Relaxed surfaces of NbGeSb (P4/nmm)

Miller indices refer to the conventional cell with roughly a = 3.7 Å, c = 8.3 Å. A slab's termination, or an adsorbate's site, needn't be the most stable one. Unless it was free, the lattice is the bulk crystal's, which may come from another functional.

A (001) slab (4 Ge, 4 Nb and 4 Sb atoms), relaxed in RPBE:
12
Lattice="3.7744 0 0 0 3.7744 0 0 0 29.5307" pbc="T T F"
Sb 2.831 2.831 7.346
Nb 0.944 0.944 8.584
Ge 2.831 0.944 10.599
Ge 0.944 2.831 10.599
Nb 2.831 2.831 12.649
Sb 0.944 0.944 13.825
Sb 2.831 2.831 15.706
Nb 0.944 0.944 16.882
Ge 2.831 0.944 18.932
Ge 0.944 2.831 18.932
Nb 2.831 2.831 20.947
Sb 0.944 0.944 22.185

A (001) slab with O added as an adsorbate (16 Ge, 16 Nb, 1 O and 16 Sb atoms), relaxed in RPBE with the first 24 atoms held:
49
Lattice="7.5489 0 0 0 7.5489 0 0 0 29.5307" pbc="T T F"
Sb 2.831 2.831 6.096
Sb 6.605 2.831 6.096
Sb 2.831 6.605 6.096
Sb 6.605 6.605 6.096
Nb 0.944 0.944 7.334
Nb 4.718 0.944 7.334
Nb 0.944 4.718 7.334
Nb 4.718 4.718 7.334
Ge 2.831 0.944 9.349
Ge 6.605 0.944 9.349
Ge 0.944 2.831 9.349
Ge 4.718 2.831 9.349
Ge 2.831 4.718 9.349
Ge 6.605 4.718 9.349
Ge 0.944 6.605 9.349
Ge 4.718 6.605 9.349
Nb 2.831 2.831 11.399
Nb 6.605 2.831 11.399
Nb 2.831 6.605 11.399
Nb 6.605 6.605 11.399
Sb 0.944 0.944 12.575
Sb 4.718 0.944 12.575
Sb 0.944 4.718 12.575
Sb 4.718 4.718 12.575
Sb 2.837 2.831 14.455
Sb 6.6 2.838 14.461
Sb 2.837 6.605 14.455
Sb 6.6 6.598 14.461
Nb 0.939 0.944 15.605
Nb 4.735 0.944 15.64
Nb 0.953 4.718 15.624
Nb 4.708 4.718 15.665
Ge 2.801 0.944 17.586
Ge 6.625 0.944 17.722
Ge 0.948 2.831 17.664
Ge 4.727 2.815 17.744
Ge 2.836 4.718 17.726
Ge 6.603 4.718 17.672
Ge 0.948 6.605 17.664
Ge 4.727 6.621 17.744
Nb 2.755 2.674 19.731
Nb 6.699 2.891 19.727
Nb 6.699 6.545 19.727
Nb 2.755 6.763 19.731
O 3.58 0.944 20.512
Sb 4.662 4.718 20.895
Sb 1.034 4.718 21.012
Sb 0.855 0.944 21.199
Sb 5.557 0.944 21.538

A (001) slab with O added as an adsorbate (16 Ge, 16 Nb, 1 O and 16 Sb atoms), relaxed in RPBE with the first 24 atoms held:
49
Lattice="7.5489 0 0 0 7.5489 0 0 0 29.5307" pbc="T T F"
Sb 2.831 2.831 6.096
Sb 6.605 2.831 6.096
Sb 2.831 6.605 6.096
Sb 6.605 6.605 6.096
Nb 0.944 0.944 7.334
Nb 4.718 0.944 7.334
Nb 0.944 4.718 7.334
Nb 4.718 4.718 7.334
Ge 2.831 0.944 9.349
Ge 6.605 0.944 9.349
Ge 0.944 2.831 9.349
Ge 4.718 2.831 9.349
Ge 2.831 4.718 9.349
Ge 6.605 4.718 9.349
Ge 0.944 6.605 9.349
Ge 4.718 6.605 9.349
Nb 2.831 2.831 11.399
Nb 6.605 2.831 11.399
Nb 2.831 6.605 11.399
Nb 6.605 6.605 11.399
Sb 0.944 0.944 12.575
Sb 4.718 0.944 12.575
Sb 0.944 4.718 12.575
Sb 4.718 4.718 12.575
Sb 2.831 2.834 14.459
Sb 6.605 2.837 14.462
Sb 2.831 6.602 14.459
Sb 6.605 6.599 14.462
Nb 0.935 0.944 15.626
Nb 4.726 0.944 15.626
Nb 0.942 4.718 15.636
Nb 4.72 4.718 15.636
Ge 2.831 0.944 17.595
Ge 6.605 0.944 17.708
Ge 0.943 2.829 17.718
Ge 4.719 2.829 17.718
Ge 2.831 4.718 17.684
Ge 6.605 4.718 17.683
Ge 0.943 6.607 17.718
Ge 4.719 6.607 17.718
Nb 2.831 2.74 19.725
Nb 6.605 2.867 19.732
Nb 6.605 6.569 19.732
Nb 2.831 6.696 19.725
O 2.831 0.944 20.729
Sb 1.03 4.718 20.937
Sb 4.631 4.718 20.937
Sb 0.49 0.944 21.409
Sb 5.171 0.944 21.409

A (001) slab (16 Ge, 16 Nb and 16 Sb atoms), relaxed in RPBE with the first 24 atoms held:
48
Lattice="7.5489 0 0 0 7.5489 0 0 0 29.5307" pbc="T T F"
Sb 2.831 2.831 6.096
Sb 6.605 2.831 6.096
Sb 2.831 6.605 6.096
Sb 6.605 6.605 6.096
Nb 0.944 0.944 7.334
Nb 4.718 0.944 7.334
Nb 0.944 4.718 7.334
Nb 4.718 4.718 7.334
Ge 2.831 0.944 9.349
Ge 6.605 0.944 9.349
Ge 0.944 2.831 9.349
Ge 4.718 2.831 9.349
Ge 2.831 4.718 9.349
Ge 6.605 4.718 9.349
Ge 0.944 6.605 9.349
Ge 4.718 6.605 9.349
Nb 2.831 2.831 11.399
Nb 6.605 2.831 11.399
Nb 2.831 6.605 11.399
Nb 6.605 6.605 11.399
Sb 0.944 0.944 12.575
Sb 4.718 0.944 12.575
Sb 0.944 4.718 12.575
Sb 4.718 4.718 12.575
Sb 2.829 2.83 14.457
Sb 6.604 2.831 14.457
Sb 2.829 6.606 14.457
Sb 6.604 6.605 14.457
Nb 0.942 0.944 15.634
Nb 4.718 0.944 15.634
Nb 0.943 4.718 15.634
Nb 4.715 4.718 15.634
Ge 2.829 0.944 17.685
Ge 6.604 0.944 17.685
Ge 0.941 2.83 17.686
Ge 4.716 2.831 17.686
Ge 2.828 4.718 17.686
Ge 6.602 4.718 17.684
Ge 0.941 6.606 17.686
Ge 4.716 6.606 17.686
Nb 2.827 2.83 19.703
Nb 6.601 2.831 19.703
Nb 2.827 6.606 19.703
Nb 6.601 6.606 19.703
Sb 0.94 0.944 20.942
Sb 4.714 0.944 20.943
Sb 0.939 4.718 20.944
Sb 4.712 4.718 20.94
